Relaxed point defects in MgTe (P63/mmc)

Each is one defect in a periodic cell, named by the atoms that it adds and removes. Nearby atoms may have rearranged, and its site needn't be the most stable one. Unless it was free, the lattice is the bulk crystal's, which may come from another functional.

Sb in place of one Te atom (Mg24SbTe23, charge +1, atomic moments summing to 1 μB), relaxed in r2SCAN+rVV10:
48
Lattice="8.3816 0 -6.8393 -4.1908 7.2587 -6.8393 4.1908 7.2587 6.8393" pbc="T T T"
Mg 4.219 7.139 -10.274
Te 2.127 8.483 -8.608
Te 6.255 8.486 -8.6
Te 4.162 4.815 -8.55
Mg 4.178 7.277 -6.865
Mg 6.212 3.704 -6.834
Mg -4.131 7.204 -6.81
Mg 0.005 7.235 -6.85
Mg 6.282 10.887 -6.843
Te 6.284 6.111 -5.16
Te 4.192 2.398 -5.122
Sb 8.294 2.355 -5.126
Te -2.042 6.008 -5.108
Te 2.093 6.062 -5.14
Te -0.023 9.668 -5.146
Te 4.173 9.7 -5.149
Te 8.393 9.665 -5.128
Te 6.27 13.303 -5.138
Mg 2.1 3.623 -3.421
Mg 6.281 3.715 -3.445
Mg 0.015 7.253 -3.417
Mg 4.183 7.285 -3.442
Mg 8.369 7.273 -3.415
Mg 2.094 10.897 -3.417
Mg 6.273 10.878 -3.426
Mg 4.195 14.497 -3.409
Te 2.097 1.205 -1.686
Te 0.003 4.8 -1.669
Te 8.378 4.845 -1.729
Te 4.194 4.855 -1.74
Te 2.09 8.464 -1.715
Te 6.27 8.468 -1.72
Te 10.506 8.484 -1.659
Te 0.014 12.086 -1.685
Te 4.184 12.076 -1.705
Mg 6.286 3.643 -0.028
Mg 2.169 3.655 -0.044
Mg 0.009 7.272 -0.01
Mg 4.202 7.251 -0.009
Mg 8.372 7.264 -0.012
Mg 2.118 10.863 0.015
Mg 6.278 10.876 0.001
Te 2.083 6.04 1.717
Te 6.287 6.048 1.708
Te 4.209 9.646 1.724
Mg 4.206 7.247 3.446
Mg 2.109 10.861 3.436
Mg 2.142 3.686 3.457

Sb in place of one Te atom (Mg24SbTe23, charge +3), loosely relaxed in r2SCAN+rVV10:
48
Lattice="8.3816 0 -6.8393 -4.1908 7.2587 -6.8393 4.1908 7.2587 6.8393" pbc="T T T"
Mg 4.134 6.507 -10.437
Te 6.128 8.563 -8.862
Te 2.229 8.567 -8.781
Te 4.124 4.705 -8.494
Mg 6.202 3.724 -6.892
Mg 4.155 7.259 -6.927
Mg 6.249 10.873 -6.879
Mg -0.147 7.164 -6.789
Mg 8.396 14.347 -6.8
Te 6.331 6.15 -5.27
Te 2.076 6.095 -5.219
Te -0.038 9.7 -5.215
Te 4.145 9.675 -5.233
Te 8.371 9.653 -5.185
Te 6.19 13.204 -5.213
Te 4.289 2.454 -5.063
Te -2.03 5.894 -5.111
Sb 8.302 1.947 -4.105
Mg 0.027 7.263 -3.467
Mg 4.152 7.334 -3.497
Mg 6.188 10.817 -3.471
Mg 2.101 10.916 -3.459
Mg 2.106 3.657 -3.434
Mg 6.232 4.029 -3.388
Mg 8.384 7.349 -3.403
Te 4.184 4.956 -1.766
Te 2.052 8.48 -1.757
Te 8.365 4.986 -1.702
Te 6.243 8.489 -1.742
Te 0.066 12.078 -1.676
Te 4.185 12.112 -1.74
Te 2.08 1.258 -1.571
Te 0.003 4.83 -1.636
Te 10.558 8.496 -1.56
Mg 2.263 3.782 -0.1
Mg 6.29 3.753 -0.01
Mg 4.222 7.302 -0.006
Mg 8.32 7.359 -0.007
Mg 2.159 10.811 -0.012
Mg 6.212 10.863 0.008
Mg 0.198 7.219 0.056
Te 6.282 6.106 1.724
Te 4.233 9.646 1.745
Te 2.141 6.08 1.752
Mg 8.37 7.256 3.401
Mg 2.14 10.759 3.445
Mg 2.22 3.939 3.521
Mg 4.264 7.274 3.489

Sb in place of one Te atom (Mg24SbTe23, charge +2, atomic moments summing to 0.5 μB), loosely relaxed in r2SCAN+rVV10:
48
Lattice="8.3816 0 -6.8393 -4.1908 7.2587 -6.8393 4.1908 7.2587 6.8393" pbc="T T T"
Mg 4.325 6.868 -10.276
Te 2.309 8.595 -8.96
Te 6.311 8.467 -8.631
Te 4.163 4.759 -8.497
Mg 4.208 7.302 -6.926
Mg 6.213 3.667 -6.772
Mg -0.12 7.167 -6.789
Mg 6.302 10.862 -6.847
Mg 8.395 14.392 -6.768
Te 2.09 6.111 -5.218
Te 6.284 6.172 -5.213
Te 0.006 9.666 -5.222
Te 4.158 9.706 -5.213
Te 4.135 2.429 -5.101
Te -2.026 5.933 -5.087
Te 8.41 9.662 -5.114
Te 6.264 13.242 -5.15
Sb 8.06 2.198 -4.677
Mg 6.157 4.001 -3.456
Mg 4.176 7.341 -3.483
Mg 2.056 3.633 -3.414
Mg 0.054 7.252 -3.419
Mg 8.37 7.296 -3.408
Mg 10.5 10.807 -3.353
Mg -2.041 10.943 -3.357
Mg 2.098 10.909 -3.442
Mg 6.273 10.857 -3.431
Te 4.169 4.925 -1.755
Te 8.381 4.888 -1.731
Te 2.105 8.476 -1.733
Te 6.255 8.476 -1.727
Te 0.027 12.069 -1.697
Te 4.199 12.112 -1.73
Te 2.082 1.226 -1.59
Te 0.01 4.779 -1.602
Te 10.52 8.472 -1.584
Mg 2.26 3.74 -0.071
Mg 6.311 3.724 -0.044
Mg 0.055 7.297 -0.014
Mg 4.199 7.285 0.009
Mg 8.353 7.283 -0.004
Mg 2.117 10.839 0.001
Mg 6.231 10.861 0.007
Te 2.079 6.029 1.74
Te 6.274 6.079 1.72
Te 4.194 9.646 1.751
Mg 8.386 7.253 3.39
Mg 4.202 7.241 3.474

Sb in place of one Te atom (Mg48SbTe47, charge -1), relaxed in r2SCAN+rVV10:
96
Lattice="0 0 13.6785 12.5724 7.2587 0 0 14.5174 0" pbc="T T T"
Mg 0 7.253 0.003
Mg 4.186 7.257 0.002
Mg 8.386 7.26 0.002
Mg 2.099 10.893 0.004
Mg 6.292 10.883 0.003
Mg 4.189 14.519 0.002
Mg 8.39 14.516 0.003
Mg 6.283 18.142 0.003
Mg 10.475 18.153 0.004
Mg 0.002 0.084 0.055
Mg 2.022 3.587 0.054
Mg 10.552 10.846 0.054
Sb 0 2.419 1.71
Te 6.282 6.048 1.709
Te 2.103 6.073 1.708
Te 0 9.681 1.709
Te 4.192 9.675 1.709
Te 8.359 9.67 1.708
Te 2.116 13.289 1.707
Te 6.292 13.306 1.709
Te 10.47 13.331 1.71
Te 4.215 16.929 1.711
Te 8.379 16.937 1.709
Te 10.458 20.55 1.71
Mg 0.003 0.083 3.363
Mg 2.023 3.586 3.364
Mg 0.001 7.253 3.416
Mg 4.185 7.257 3.416
Mg 8.386 7.261 3.416
Mg 10.551 10.845 3.364
Mg 2.099 10.894 3.415
Mg 6.293 10.882 3.415
Mg 4.188 14.518 3.415
Mg 8.389 14.517 3.415
Mg 6.284 18.142 3.415
Mg 10.475 18.152 3.414
Te 4.179 4.829 5.109
Te 8.376 4.839 5.131
Te 2.091 8.477 5.131
Te 6.282 8.461 5.131
Te 0 12.114 5.107
Te 4.202 12.096 5.131
Te 8.399 12.091 5.109
Te 6.292 15.72 5.13
Te 10.483 15.735 5.13
Te -0.001 4.856 5.161
Te 10.464 8.458 5.16
Te 2.113 15.719 5.158
Mg 2.098 3.631 6.826
Mg 6.28 3.629 6.832
Mg 0 7.261 6.843
Mg 4.186 7.252 6.832
Mg 8.38 7.257 6.843
Mg 2.091 10.895 6.832
Mg 6.296 10.888 6.832
Mg 10.474 10.889 6.827
Mg 0.002 14.514 6.825
Mg 4.193 14.516 6.843
Mg 8.385 14.511 6.832
Mg 10.481 18.153 6.832
Te 4.193 2.426 8.548
Te 6.281 6.046 8.548
Te 2.101 6.051 8.549
Te 4.191 9.678 8.548
Te 8.378 9.683 8.55
Te 12.571 9.678 8.548
Te 2.091 13.301 8.548
Te 6.288 13.305 8.549
Te 10.469 13.31 8.548
Te 8.38 16.936 8.55
Te 12.571 16.941 8.549
Te 10.482 20.56 8.548
Mg 2.098 3.631 10.27
Mg 6.279 3.629 10.265
Mg 0 7.262 10.254
Mg 4.187 7.253 10.265
Mg 8.381 7.256 10.254
Mg 2.092 10.894 10.265
Mg 6.295 10.889 10.265
Mg 10.475 10.89 10.271
Mg 0 14.514 10.271
Mg 4.193 14.516 10.254
Mg 8.386 14.51 10.265
Mg 10.482 18.154 10.265
Te 0.001 4.857 11.936
Te 10.463 8.46 11.938
Te 2.112 15.717 11.938
Te 4.178 4.83 11.988
Te 8.375 4.838 11.965
Te 2.091 8.476 11.967
Te 6.284 8.462 11.965
Te 0.002 12.114 11.99
Te 4.201 12.096 11.966
Te 8.398 12.089 11.988
Te 6.293 15.72 11.966
Te 10.484 15.736 11.967

Sb in place of one Te atom (Mg48SbTe47, atomic moments summing to 0.5 μB), relaxed in r2SCAN+rVV10:
96
Lattice="0 0 13.6785 12.5724 7.2587 0 0 14.5174 0" pbc="T T T"
Mg 2.133 3.589 0.029
Mg 0.011 7.25 0.002
Mg 4.195 7.268 -0.001
Mg 6.303 18.145 -0.001
Sb 0.053 2.471 1.694
Te 2.116 6.091 1.712
Te 6.297 6.053 1.707
Te 10.48 6.065 1.7
Te 0.011 9.69 1.717
Te 4.193 9.707 1.709
Te 8.375 9.671 1.713
Te 6.298 13.311 1.706
Te 10.511 13.282 1.712
Te 2.092 13.361 1.705
Te 4.246 16.938 1.715
Te 8.41 16.936 1.712
Mg 2.077 3.657 3.388
Mg 8.38 7.25 3.42
Mg 0.014 7.262 3.433
Mg 4.192 7.27 3.42
Mg 10.545 10.823 3.42
Mg 2.095 10.896 3.424
Mg 6.291 10.898 3.422
Mg 4.199 14.531 3.42
Mg 8.401 14.505 3.422
Mg 10.483 18.146 3.421
Mg 6.303 18.153 3.421
Mg 12.532 21.722 3.461
Te 2.082 1.218 5.107
Te 4.19 4.839 5.121
Te 2.099 8.475 5.144
Te 6.284 8.472 5.126
Te 0.002 12.083 5.137
Te 4.19 12.104 5.121
Te 8.396 12.085 5.118
Te 6.3 15.727 5.125
Te 10.479 15.726 5.135
Te 8.385 19.351 5.132
Te 0 4.865 5.167
Te 10.464 8.45 5.155
Mg 0.005 0.007 6.844
Mg 2.096 3.634 6.831
Mg 4.192 7.253 6.837
Mg 8.375 7.259 6.844
Mg 2.107 10.881 6.848
Mg 6.294 10.89 6.832
Mg 10.477 10.892 6.841
Mg 4.196 14.523 6.832
Mg 8.384 14.508 6.835
Mg 6.283 18.142 6.836
Mg 10.472 18.138 6.849
Mg 0.001 7.256 6.858
Te 0.003 2.422 8.549
Te 4.194 2.424 8.533
Te 6.282 6.045 8.544
Te 4.196 9.679 8.549
Te 8.377 9.683 8.543
Te 2.098 13.303 8.529
Te 6.29 13.305 8.544
Te 10.481 20.559 8.542
Te 2.101 6.048 8.572
Te 0 9.678 8.557
Te 10.471 13.309 8.569
Te 8.383 16.938 8.552
Mg 8.375 7.251 10.243
Mg 0.005 14.511 10.246
Mg 4.197 14.514 10.239
Mg 2.094 3.631 10.269
Mg 6.283 3.631 10.258
Mg 0.001 7.258 10.268
Mg 4.187 7.259 10.262
Mg 2.091 10.891 10.262
Mg 6.282 10.887 10.253
Mg 10.482 10.891 10.258
Mg 8.385 14.525 10.254
Mg 10.485 18.15 10.265
Te 10.451 8.461 11.925
Te 2.121 15.717 11.921
Te -0.001 4.817 12
Te 4.194 4.838 11.976
Te 2.095 8.475 11.975
Te 6.28 8.472 11.966
Te 0.004 12.115 11.976
Te 4.189 12.104 11.966
Te 8.373 12.103 11.966
Te 6.297 15.729 11.958
Te 10.48 15.723 11.978
Te 8.384 19.352 11.969
Mg 8.373 7.261 13.669
Mg 12.558 7.364 13.655
Mg 2.087 10.911 13.676
Mg 6.279 10.895 13.674
Mg 10.414 10.851 13.655
Mg 4.207 14.534 13.666
Mg 8.388 14.517 13.676
Mg 10.493 18.155 13.676

Na in place of one Mg atom (Mg47NaTe48, charge -1), relaxed in r2SCAN+rVV10:
96
Lattice="0 0 13.6785 12.5724 7.2587 0 0 14.5174 0" pbc="T T T"
Na 0.002 0.005 0
Mg 2.075 3.591 0.002
Mg 6.286 3.629 0
Mg 0 7.258 0
Mg 4.191 7.259 0.001
Mg 8.427 7.258 0.002
Mg 2.073 10.924 0.002
Mg 6.286 10.887 0
Mg 10.499 10.851 -0.001
Mg 8.382 14.517 0
Mg 10.499 18.185 -0.001
Te 4.185 2.416 1.713
Te 6.281 6.042 1.703
Te 2.09 6.052 1.703
Te 4.195 9.677 1.703
Te 8.382 9.675 1.713
Te 6.287 13.301 1.702
Te 10.478 13.312 1.703
Te 8.374 16.937 1.702
Te 12.57 16.938 1.713
Te 10.418 6.016 1.783
Te 12.57 9.746 1.785
Te 2.152 13.273 1.782
Mg 0.002 0 3.352
Mg 2.085 3.642 3.425
Mg 6.283 3.627 3.411
Mg 8.377 7.242 3.424
Mg 0.001 7.261 3.411
Mg 4.192 7.259 3.402
Mg 2.113 10.891 3.424
Mg 6.29 10.886 3.411
Mg 10.488 10.902 3.424
Mg 4.198 14.5 3.423
Mg 8.383 14.517 3.401
Mg 10.46 18.151 3.424
Te 4.189 4.851 5.122
Te 2.11 8.468 5.122
Te 6.284 8.46 5.12
Te 10.483 8.469 5.135
Te 0.004 12.101 5.135
Te 8.389 12.11 5.121
Te 2.098 15.725 5.135
Te 6.297 15.717 5.121
Te 10.47 15.728 5.12
Te 8.358 4.825 5.158
Te 0.003 4.87 5.159
Te 4.22 12.083 5.158
Mg 0 -0.001 6.839
Mg 2.094 3.625 6.84
Mg 6.286 3.628 6.839
Mg 0.001 7.258 6.84
Mg 4.191 7.259 6.84
Mg 8.386 7.259 6.839
Mg 2.094 10.89 6.84
Mg 6.286 10.887 6.84
Mg 10.479 10.885 6.839
Mg 4.188 14.516 6.839
Mg 8.382 14.516 6.839
Mg 10.479 18.15 6.839
Te 4.215 2.433 8.521
Te 10.476 6.049 8.544
Te 8.353 9.692 8.52
Te 12.569 9.673 8.543
Te 2.09 13.306 8.544
Te 12.57 16.905 8.52
Te 2.104 6.048 8.559
Te 6.276 6.057 8.557
Te 4.183 9.665 8.559
Te 6.289 13.315 8.558
Te 10.462 13.307 8.557
Te 8.384 16.924 8.557
Mg -0.001 -0.002 10.327
Mg 2.114 3.624 10.255
Mg 6.289 3.631 10.268
Mg 0 7.254 10.268
Mg 4.19 7.258 10.278
Mg 8.375 7.275 10.255
Mg 2.083 10.873 10.256
Mg 6.283 10.889 10.268
Mg 10.46 10.885 10.254
Mg 4.196 14.533 10.255
Mg 8.382 14.516 10.277
Mg 10.489 18.133 10.255
Te 10.421 8.503 11.896
Te 0.003 12.032 11.897
Te 2.157 15.761 11.894
Te 0.003 4.836 11.967
Te 4.199 4.839 11.976
Te 2.095 8.463 11.977
Te 6.286 8.474 11.976
Te 4.191 12.1 11.966
Te 8.378 12.099 11.976
Te 6.292 15.733 11.976
Te 10.482 15.722 11.976
Te 8.387 19.358 11.966
Mg 4.148 14.518 13.676

P in place of one Te atom (Mg24PTe23, charge +1), relaxed in r2SCAN+rVV10:
48
Lattice="8.3816 0 -6.8393 -4.1908 7.2587 -6.8393 4.1908 7.2587 6.8393" pbc="T T T"
Mg 6.279 10.671 -10.159
Mg 4.188 7.007 -10.115
Te 2.161 8.507 -8.641
Te 4.221 4.741 -8.473
Te 6.208 8.412 -8.546
Mg 8.257 7.246 -6.897
Mg 0.042 7.268 -6.86
Mg 6.546 3.741 -6.766
Mg 4.089 7.278 -6.812
Mg 6.29 10.865 -6.791
Te 2.071 6.036 -5.158
Te -2.149 6.123 -5.168
Te 4.329 2.439 -5.113
P 8.69 3.371 -5.137
Te 6.173 6.17 -5.116
Te 0.042 9.664 -5.144
Te 4.18 9.705 -5.097
Te 8.413 9.656 -5.124
Te 6.332 13.354 -5.112
Mg 2.152 3.592 -3.458
Mg 6.54 3.752 -3.479
Mg 0.006 7.277 -3.456
Mg 4.214 0.026 -3.424
Mg 4.106 7.272 -3.424
Mg 8.27 7.269 -3.355
Mg 2.126 10.873 -3.422
Mg 6.322 10.903 -3.405
Te -0.005 4.853 -1.872
Te -0.035 12 -1.776
Te 2.096 1.164 -1.706
Te 4.191 4.814 -1.709
Te 6.279 8.498 -1.713
Te 10.546 8.461 -1.671
Te 4.196 12.102 -1.704
Te 8.382 4.899 -1.556
Te 2.069 8.411 -1.648
Mg 2.132 3.468 -0.125
Mg 4.289 7.247 -0.122
Mg -0.003 14.304 -0.121
Mg 6.298 3.641 -0.003
Mg 8.374 7.334 0.028
Mg 2.104 10.884 -0.004
Mg 6.314 10.853 0.02
Te 1.585 5.688 1.706
Te 6.217 6.079 1.734
Te 4.174 9.592 1.692
Mg 2.098 10.884 3.419
Mg 4.245 7.266 3.487

P in place of one Te atom (Mg48PTe47, charge -1), relaxed in r2SCAN+rVV10:
96
Lattice="0 0 13.6785 12.5724 7.2587 0 0 14.5174 0" pbc="T T T"
Mg 8.378 7.267 0.001
Mg 4.176 14.52 0.002
Mg 12.565 14.512 0.003
Mg 1.85 3.491 0.134
Mg 12.567 7.559 0.144
Mg 10.736 10.737 0.144
P 0 2.421 1.709
Te 4.155 2.412 1.705
Te 2.068 6.029 1.707
Te 6.268 6.052 1.705
Te 10.474 6.08 1.702
Te 4.184 9.682 1.702
Te 8.404 9.669 1.71
Te 2.08 13.336 1.707
Te 6.279 13.306 1.705
Te 10.49 13.289 1.704
Te 8.373 16.936 1.705
Te 12.555 16.945 1.703
Mg 1.85 3.489 3.281
Mg 12.566 7.544 3.28
Mg 10.738 10.738 3.271
Mg 6.249 3.626 3.412
Mg 4.159 7.242 3.414
Mg 8.38 7.263 3.408
Mg 2.076 10.915 3.41
Mg 6.311 10.881 3.415
Mg 4.177 14.522 3.408
Mg 8.391 14.491 3.416
Mg 12.564 14.512 3.408
Mg 10.472 18.183 3.412
Te 2.079 1.214 5.133
Te 4.148 4.819 5.102
Te 8.355 4.842 5.124
Te 2.077 8.48 5.122
Te 6.272 8.46 5.124
Te 10.476 8.475 5.131
Te 4.187 12.101 5.117
Te 8.389 12.083 5.117
Te 12.566 12.089 5.132
Te 6.275 15.724 5.121
Te 10.471 15.737 5.117
Te 12.568 19.398 5.097
Mg 2.081 3.629 6.817
Mg 6.25 3.638 6.826
Mg 4.167 7.24 6.825
Mg 8.358 7.255 6.833
Mg 12.559 7.258 6.815
Mg 2.066 10.902 6.824
Mg 6.285 10.893 6.826
Mg 10.459 10.894 6.809
Mg 4.189 14.51 6.834
Mg 8.367 14.502 6.824
Mg 12.556 14.531 6.833
Mg 10.475 18.166 6.819
Te 4.167 2.415 8.545
Te 2.072 6.042 8.547
Te 6.267 6.055 8.543
Te 10.461 6.059 8.544
Te 4.176 9.675 8.542
Te 8.374 9.673 8.544
Te 12.553 9.678 8.547
Te 2.08 13.312 8.544
Te 6.271 13.304 8.546
Te 10.462 13.306 8.546
Te 8.368 16.938 8.539
Te 12.548 16.939 8.542
Mg 2.082 3.627 10.276
Mg 6.253 3.636 10.262
Mg 4.168 7.239 10.264
Mg 8.356 7.256 10.256
Mg 12.559 7.252 10.281
Mg 2.066 10.897 10.26
Mg 6.288 10.892 10.265
Mg 10.459 10.893 10.283
Mg 4.188 14.509 10.256
Mg 8.367 14.505 10.263
Mg 12.558 14.53 10.254
Mg 10.471 18.159 10.261
Te 2.079 1.215 11.958
Te 4.146 4.821 11.988
Te 8.358 4.845 11.964
Te 2.076 8.479 11.965
Te 6.268 8.458 11.967
Te 10.478 8.473 11.958
Te 4.187 12.099 11.969
Te 8.395 12.092 11.973
Te 12.564 12.089 11.96
Te 6.276 15.72 11.969
Te 10.473 15.733 11.967
Te 12.56 19.378 11.972
Mg 6.251 3.626 13.676
Mg 4.156 7.239 13.676
Mg 2.072 10.917 13.673
Mg 6.314 10.882 13.673
Mg 8.393 14.493 13.674
Mg 10.472 18.18 13.671

Tl in place of one Mg atom (Mg47Te48Tl, charge +1), relaxed in r2SCAN+rVV10:
96
Lattice="0 0 13.6785 12.5724 7.2587 0 0 14.5174 0" pbc="T T T"
Tl 0.003 0.002 -0.001
Mg 6.287 3.629 -0.001
Mg 2.115 3.669 0.001
Mg 0 7.258 -0.001
Mg 4.191 7.258 -0.001
Mg 6.286 10.887 -0.001
Mg 10.451 10.925 0.001
Mg 4.236 14.518 0.001
Mg 8.382 14.517 0
Te 4.19 2.42 1.703
Te 6.272 6.048 1.716
Te 10.431 6.021 1.743
Te 2.095 6.052 1.714
Te 4.196 9.666 1.714
Te 8.377 9.674 1.704
Te 2.141 13.277 1.749
Te 6.289 13.306 1.713
Te 10.469 13.317 1.712
Te 8.374 16.926 1.716
Te 12.571 16.935 1.705
Te 12.569 9.734 1.752
Mg 2.138 3.646 3.444
Mg 6.294 3.634 3.423
Mg 4.191 7.259 3.427
Mg 8.345 7.284 3.444
Mg 2.093 10.841 3.441
Mg 6.279 10.89 3.422
Mg 10.431 10.906 3.441
Mg 4.227 14.549 3.442
Mg 8.382 14.515 3.425
Mg 12.569 14.508 3.422
Mg 10.485 18.099 3.444
Mg 0 14.515 3.476
Te 2.103 1.215 5.134
Te 0.004 4.83 5.117
Te 4.204 4.84 5.136
Te 2.092 8.458 5.133
Te 6.286 8.474 5.143
Te 10.47 8.475 5.132
Te 0.006 12.086 5.133
Te 4.189 12.106 5.116
Te 8.373 12.096 5.135
Te 6.295 15.736 5.136
Te 10.484 15.721 5.141
Te 8.395 19.361 5.12
Mg 0 -0.001 6.839
Mg 2.094 3.625 6.838
Mg 6.286 3.628 6.839
Mg 0 7.258 6.839
Mg 4.191 7.258 6.837
Mg 8.388 7.254 6.839
Mg 2.098 10.886 6.837
Mg 6.286 10.887 6.839
Mg 10.475 10.887 6.84
Mg 4.186 14.52 6.838
Mg 8.383 14.516 6.84
Mg 10.479 18.149 6.84
Te 6.279 6.038 8.541
Te 2.089 6.054 8.535
Te 4.2 9.678 8.542
Te 12.567 9.687 8.545
Te 2.102 13.299 8.545
Te 6.288 13.299 8.534
Te 10.481 13.315 8.545
Te 8.368 16.934 8.542
Te 10.47 20.559 8.543
Te 4.177 2.413 8.559
Te 8.384 9.669 8.561
Te 12.569 16.943 8.559
Mg 2.087 3.678 10.234
Mg 8.347 7.226 10.235
Mg 2.141 10.868 10.237
Mg 10.48 10.933 10.237
Mg 0.003 14.516 10.203
Mg 4.231 14.489 10.233
Mg 10.436 18.128 10.234
Mg 6.278 3.624 10.254
Mg 0.003 7.266 10.256
Mg 4.191 7.26 10.252
Mg 6.294 10.884 10.256
Mg 8.383 14.516 10.25
Te 10.432 8.498 11.929
Te 0.006 12.042 11.926
Te 2.149 15.754 11.933
Te 0.002 4.839 11.973
Te 4.2 4.849 11.96
Te 2.104 8.457 11.965
Te 6.285 8.467 11.965
Te 4.195 12.101 11.973
Te 8.378 12.108 11.964
Te 6.302 15.728 11.961
Te 10.477 15.723 11.963
Te 8.383 19.354 11.973
Mg 8.34 7.255 13.676
Mg 2.12 10.849 13.677
Mg 10.459 18.108 13.676

Tl in place of one Mg atom (Mg47Te48Tl, charge -1), relaxed in r2SCAN+rVV10:
96
Lattice="0 0 13.6785 12.5724 7.2587 0 0 14.5174 0" pbc="T T T"
Tl 0.001 0.001 0
Mg 2.081 3.607 0.003
Mg 6.286 3.63 0
Mg 0 7.259 0
Mg 4.192 7.257 0
Mg 8.409 7.257 0.002
Mg 2.084 10.91 0.003
Mg 6.286 10.888 0
Mg 8.381 14.52 0
Te 4.186 2.418 1.717
Te 6.274 6.048 1.701
Te 2.101 6.058 1.704
Te 0.002 9.683 1.715
Te 4.2 9.667 1.698
Te 8.386 9.679 1.715
Te 6.295 13.309 1.702
Te 10.472 13.319 1.699
Te 8.375 16.932 1.697
Te 12.571 9.807 1.852
Te 2.206 13.249 1.851
Te 10.366 20.5 1.853
Mg 0 0 3.377
Mg 6.293 3.633 3.411
Mg 0.001 7.255 3.41
Mg 4.193 7.259 3.405
Mg 8.339 7.256 3.45
Mg 6.284 10.891 3.41
Mg 10.458 10.929 3.45
Mg 8.383 14.521 3.403
Mg 10.453 18.11 3.449
Mg 2.114 3.668 3.453
Mg 2.123 10.854 3.45
Mg 4.235 14.516 3.452
Te 2.103 1.213 5.137
Te 4.199 4.849 5.128
Te 2.105 8.458 5.123
Te 6.274 8.469 5.122
Te 10.472 8.473 5.135
Te 0.001 12.091 5.135
Te 8.378 12.112 5.122
Te 6.299 15.729 5.128
Te 10.472 15.716 5.121
Te 8.354 4.823 5.174
Te 0 4.878 5.18
Te 4.227 12.078 5.179
Mg 0.001 0 6.839
Mg 2.093 3.626 6.842
Mg 6.286 3.629 6.839
Mg 0 7.259 6.84
Mg 4.19 7.259 6.839
Mg 8.386 7.26 6.837
Mg 2.094 10.892 6.839
Mg 6.286 10.888 6.839
Mg 10.478 10.884 6.839
Mg 4.188 14.516 6.841
Mg 8.383 14.517 6.839
Mg 10.479 18.15 6.837
Te -0.001 2.427 8.544
Te 4.219 2.436 8.505
Te 10.471 6.046 8.542
Te 0 9.64 8.499
Te 8.345 9.698 8.5
Te 2.101 13.303 8.543
Te 6.274 6.048 8.55
Te 2.101 6.06 8.558
Te 4.195 9.665 8.557
Te 6.299 13.307 8.557
Te 10.467 13.317 8.556
Te 8.373 16.927 8.551
Mg 2.119 3.667 10.23
Mg 8.338 7.26 10.226
Mg 2.114 10.847 10.229
Mg 10.45 10.922 10.229
Mg 4.234 14.52 10.229
Mg 10.458 18.108 10.226
Mg 0.002 0 10.301
Mg 6.28 3.626 10.268
Mg -0.001 7.263 10.269
Mg 4.19 7.256 10.275
Mg 6.288 10.885 10.269
Mg 8.38 14.517 10.274
Te 2.207 1.276 11.825
Te 10.366 8.527 11.827
Te 0.002 11.97 11.826
Te -0.001 4.835 11.964
Te 4.198 4.846 11.98
Te 8.386 4.842 11.962
Te 2.101 8.457 11.98
Te 6.278 8.467 11.976
Te 4.187 12.098 11.964
Te 8.373 12.108 11.981
Te 6.299 15.729 11.978
Te 10.472 15.719 11.975
Mg 10.488 10.866 13.676
Mg 4.165 14.52 13.677
Mg 10.492 18.17 13.676

Tl in place of one Mg atom (Mg47Te48Tl, atomic moments summing to 0.6 μB), relaxed in r2SCAN+rVV10:
96
Lattice="0 0 13.6785 12.5724 7.2587 0 0 14.5174 0" pbc="T T T"
Tl -0.001 -0.001 -0.001
Mg 2.097 3.637 0.001
Mg 6.285 3.628 0
Mg 4.19 7.258 -0.001
Mg 2.102 10.876 -0.001
Mg 6.285 10.886 -0.001
Mg 10.467 10.896 0
Mg 4.2 14.519 0.001
Mg 8.38 14.516 0.001
Mg 12.571 14.516 -0.001
Te 4.184 2.418 1.709
Te 6.272 6.041 1.708
Te 2.091 6.051 1.707
Te 4.197 9.671 1.707
Te 8.379 9.672 1.706
Te 6.286 13.3 1.708
Te 10.473 13.316 1.707
Te 8.369 16.929 1.709
Te 12.569 16.936 1.706
Te 10.38 5.993 1.8
Te 12.569 9.783 1.803
Te 2.186 13.248 1.803
Mg 6.288 3.629 3.417
Mg 2.124 3.656 3.449
Mg 4.19 7.258 3.412
Mg 8.343 7.267 3.446
Mg 2.106 10.845 3.446
Mg 6.285 10.887 3.416
Mg 10.444 10.915 3.444
Mg 0 14.515 3.423
Mg 4.229 14.531 3.447
Mg 8.38 14.515 3.41
Mg 12.571 14.514 3.416
Mg 10.469 18.106 3.446
Te 2.099 1.212 5.135
Te 4.2 4.85 5.131
Te 0.002 4.859 5.149
Te 2.105 8.456 5.129
Te 6.279 8.466 5.131
Te 10.477 8.47 5.134
Te 0.008 12.094 5.134
Te 4.212 12.089 5.147
Te 8.379 12.107 5.128
Te 6.301 15.729 5.132
Te 10.473 15.719 5.129
Te 8.368 19.345 5.148
Mg -0.001 -0.002 6.839
Mg 2.092 3.623 6.839
Mg 6.285 3.628 6.839
Mg 4.189 7.258 6.838
Mg 8.385 7.254 6.838
Mg 2.095 10.887 6.838
Mg 6.285 10.886 6.839
Mg 10.474 10.885 6.839
Mg 4.186 14.518 6.839
Mg 8.381 14.514 6.84
Mg 12.571 14.515 6.839
Mg 10.478 18.149 6.838
Te 4.202 2.428 8.53
Te 6.269 6.044 8.546
Te 2.096 6.052 8.548
Te 4.192 9.664 8.549
Te 8.358 9.682 8.53
Te 12.562 9.679 8.542
Te 2.094 13.301 8.544
Te 6.291 13.306 8.548
Te 10.464 13.316 8.55
Te 8.369 16.922 8.545
Te 12.566 16.913 8.528
Te 10.471 20.559 8.542
Mg 2.101 3.667 10.232
Mg 8.341 7.241 10.231
Mg 2.125 10.856 10.233
Mg 10.463 10.926 10.232
Mg 4.228 14.505 10.231
Mg 10.446 18.117 10.229
Mg -0.001 -0.001 10.254
Mg 6.281 3.626 10.261
Mg 4.19 7.258 10.267
Mg 6.285 10.885 10.262
Mg 8.38 14.515 10.266
Mg 12.571 14.518 10.261
Te 10.385 8.524 11.874
Te 0.002 11.99 11.873
Te 2.191 15.779 11.876
Te 0 4.837 11.972
Te 4.201 4.845 11.969
Te 2.098 8.455 11.97
Te 6.284 8.472 11.97
Te 4.19 12.101 11.971
Te 8.374 12.103 11.971
Te 6.298 15.732 11.97
Te 10.479 15.72 11.969
Te 8.385 19.355 11.969
Mg 8.371 7.254 13.676
Mg 10.473 18.136 13.676
